Relaxed structures from a DFT study of Sb on As's site at the antiphase boundary on (110) in AlAs (F-43m)

They can include metastable forms and reference structures, such as a clean host or a free molecule. Learned potentials proposed many of the starting structures, and made any amorphous part.

A guest at one site (Al108As107Sb), relaxed in r2SCAN:
216
Lattice="0 11.3577 0 -12.0466 0 0 0 0 36.3408" pbc="T T T"
Al -10.039 3.055 0.901
Al -6.024 3.055 0.903
Al -2.008 3.055 0.903
As -8.031 4.473 0.887
As -4.016 4.472 0.887
As 0 4.473 0.887
Al -10.039 8.734 0.903
Al -6.023 8.734 0.903
Al -2.008 8.734 0.903
As -8.031 10.151 0.887
As -4.016 10.152 0.888
As 0 10.151 0.887
Al -8.031 0.218 2.883
Al -4.016 0.218 2.884
Al 0 0.218 2.883
As -10.039 1.633 2.916
As -6.024 1.634 2.92
As -2.008 1.634 2.92
Al -8.031 5.897 2.884
Al -4.016 5.896 2.884
Al -0.001 5.897 2.884
As -10.039 7.312 2.92
As -6.023 7.312 2.919
As -2.009 7.312 2.919
Al -10.039 3.077 4.917
Al -6.024 3.076 4.923
Al -2.008 3.076 4.923
As -8.031 4.481 4.874
As -4.016 4.48 4.875
As 0 4.481 4.874
Al -10.039 8.755 4.922
Al -6.023 8.755 4.922
Al -2.009 8.755 4.922
As -8.031 10.158 4.873
As -4.016 10.16 4.874
As -0.001 10.158 4.873
As -10.039 1.54 6.872
As -6.024 1.541 6.884
As -2.007 1.541 6.884
As -10.039 7.222 6.884
As -6.022 7.222 6.882
As -2.009 7.222 6.882
Al -8.032 0.081 6.973
Al -4.016 0.083 6.976
Al 0.001 0.081 6.973
Al -8.031 5.764 6.975
Al -4.016 5.762 6.975
Al 0 5.764 6.975
As -10.039 2.714 9.03
As -6.026 2.715 9.045
As -2.006 2.715 9.045
Al -8.032 4.175 8.954
Al -4.016 4.17 8.953
Al 0 4.175 8.954
As -10.039 8.393 9.049
As -6.022 8.392 9.046
As -2.009 8.392 9.046
Al -8.03 9.851 8.954
Al -4.016 9.853 8.956
Al -0.001 9.851 8.954
Al -10.039 1.18 10.982
Al -6.026 1.185 11.009
Al -2.005 1.185 11.009
Al -10.039 6.856 11.01
Al -6.018 6.852 11.003
Al -2.013 6.852 11.003
As -4.016 5.444 11.056
As -8.03 5.453 11.058
As -0.001 5.453 11.058
As -8.031 11.133 11.055
As -4.016 11.145 11.052
As 0 11.133 11.055
As -10.039 2.625 12.974
As -6.023 2.623 13.018
As -2.008 2.623 13.018
As -10.039 8.3 13.012
As -6.006 8.303 12.997
As -2.025 8.303 12.997
Al -8.018 9.7 13.036
Al -4.016 9.735 13.043
Al -0.013 9.7 13.036
Al -8.027 4.041 13.053
Al -4.016 4.042 13.057
Al -0.004 4.041 13.053
Al -10.039 1.12 14.92
Al -6.024 1.205 15.037
Al -2.007 1.205 15.037
As -8.012 5.497 15.033
As -0.019 5.497 15.032
Al -10.039 6.89 15.039
Al -6.009 6.905 15.025
Al -2.023 6.905 15.025
As -8.01 11.11 15.035
As -0.022 11.109 15.035
As -4.016 5.467 15.056
As -4.016 11.145 15.054
Sb -10.039 2.62 17.06
As -6 2.619 17.06
As -2.031 2.619 17.06
Al -4.016 4.045 17.06
Al -7.921 4.133 17.06
Al -0.111 4.133 17.06
As -10.039 8.301 17.06
As -6.018 8.304 17.06
As -2.013 8.304 17.06
Al -8.031 9.719 17.06
Al -4.016 9.731 17.06
Al -0.001 9.719 17.06
Al -6.024 1.205 19.083
Al -2.007 1.205 19.083
As -8.012 5.497 19.087
As -4.016 5.467 19.064
As -0.02 5.497 19.087
Al -10.039 6.89 19.08
Al -6.009 6.905 19.094
Al -2.023 6.905 19.094
As -8.01 11.109 19.085
As -4.016 11.145 19.066
As -0.021 11.11 19.085
Al -10.039 1.12 19.2
As -10.039 2.625 21.145
As -6.023 2.623 21.102
As -2.009 2.623 21.102
Al -8.027 4.041 21.067
Al -4.016 4.042 21.062
Al -0.004 4.041 21.067
As -10.039 8.3 21.108
As -6.006 8.303 21.123
As -2.025 8.303 21.123
Al -8.018 9.7 21.083
Al -4.016 9.735 21.077
Al -0.013 9.7 21.083
Al -10.039 1.18 23.138
Al -6.027 1.185 23.111
Al -2.005 1.185 23.111
As -4.016 5.444 23.064
As -8.03 5.453 23.062
As -0.001 5.453 23.062
Al -10.039 6.856 23.11
Al -6.018 6.853 23.117
Al -2.013 6.852 23.117
As -8.031 11.133 23.064
As -4.016 11.145 23.067
As 0 11.133 23.064
As -10.039 2.714 25.089
As -6.026 2.715 25.074
As -2.006 2.715 25.074
As -10.039 8.393 25.071
As -6.022 8.392 25.074
As -2.009 8.392 25.074
Al -8.032 4.175 25.166
Al -4.016 4.17 25.167
Al 0 4.175 25.166
Al -8.03 9.851 25.165
Al -4.016 9.853 25.163
Al -0.001 9.851 25.165
Al -8.032 0.081 27.147
Al -4.016 0.083 27.144
Al 0 0.081 27.147
Al -8.031 5.764 27.145
Al -4.016 5.762 27.144
Al 0 5.764 27.145
As -10.039 1.54 27.248
As -6.024 1.541 27.236
As -2.007 1.541 27.236
As -10.039 7.222 27.235
As -6.023 7.222 27.237
As -2.009 7.222 27.237
Al -10.039 3.077 29.203
Al -6.024 3.076 29.197
Al -2.008 3.076 29.197
As -8.031 4.481 29.245
As -4.016 4.48 29.245
As 0 4.481 29.245
Al -10.039 8.755 29.197
Al -6.023 8.755 29.198
Al -2.009 8.755 29.198
As -8.031 10.158 29.247
As -4.016 10.16 29.246
As -0.001 10.158 29.247
Al -8.031 0.218 31.237
Al -4.016 0.218 31.236
Al 0 0.218 31.237
As -10.039 1.633 31.203
As -6.024 1.634 31.2
As -2.008 1.634 31.2
Al -8.031 5.897 31.236
Al -4.016 5.896 31.236
Al -0.001 5.897 31.236
As -10.039 7.312 31.2
As -6.023 7.312 31.2
As -2.009 7.312 31.2
Al -10.039 3.055 33.219
Al -6.024 3.055 33.217
Al -2.008 3.055 33.217
As -8.031 4.473 33.232
As -4.016 4.472 33.232
As 0 4.473 33.232
Al -10.039 8.734 33.217
Al -6.023 8.734 33.217
Al -2.008 8.734 33.217
As -8.031 10.151 33.233
As -4.016 10.152 33.232
As 0 10.151 33.233
Al -8.031 0.215 35.23
Al -4.016 0.215 35.23
Al 0 0.215 35.23
As -10.039 1.634 35.23
As -6.024 1.635 35.23
As -2.008 1.635 35.23
Al -8.031 5.894 35.23
Al -4.016 5.893 35.23
Al 0 5.894 35.23
As -10.039 7.314 35.23
As -6.023 7.314 35.23
As -2.008 7.314 35.23
